Relaxed crystal structures

EuIrGe (I41md), relaxed in r2SCAN:
{"group": "I4_1md", "cell": {"a": 4.28, "c": 14.349}, "sites": [["Eu", "4a", 0, 0, 0], ["Ir", "4a", 0, 0, 0.5866], ["Ge", "4a", 0, 0, 0.418]]}

EuIrSi (I41md), relaxed in r2SCAN:
{"group": "I4_1md", "cell": {"a": 4.257, "c": 13.833}, "sites": [["Eu", "4a", 0, 0, 0], ["Ir", "4a", 0, 0, 0.5875], ["Si", "4a", 0, 0, 0.4179]]}

EuIrSb (I41md), relaxed in r2SCAN:
{"group": "I4_1md", "cell": {"a": 4.479, "c": 15.118}, "sites": [["Eu", "4a", 0, 0, 0], ["Ir", "4a", 0, 0, 0.5881], ["Sb", "4a", 0, 0, 0.4193]]}

BaIrSb (I41md), no spin, relaxed in r2SCAN:
{"group": "I4_1md", "cell": {"a": 4.783, "c": 14.971}, "sites": [["Ba", "4a", 0, 0, 0], ["Ir", "4a", 0, 0, 0.5965], ["Sb", "4a", 0, 0, 0.4227]]}

EuRhAs (I41md), relaxed in r2SCAN:
{"group": "I4_1md", "cell": {"a": 4.247, "c": 14.329}, "sites": [["Eu", "4a", 0, 0, 0], ["Rh", "4a", 0, 0, 0.5852], ["As", "4a", 0, 0, 0.4172]]}

EuRhGe (I41md), relaxed in r2SCAN:
{"group": "I4_1md", "cell": {"a": 4.3, "c": 14.231}, "sites": [["Eu", "4a", 0, 0, 0], ["Rh", "4a", 0, 0, 0.5881], ["Ge", "4a", 0, 0, 0.4184]]}
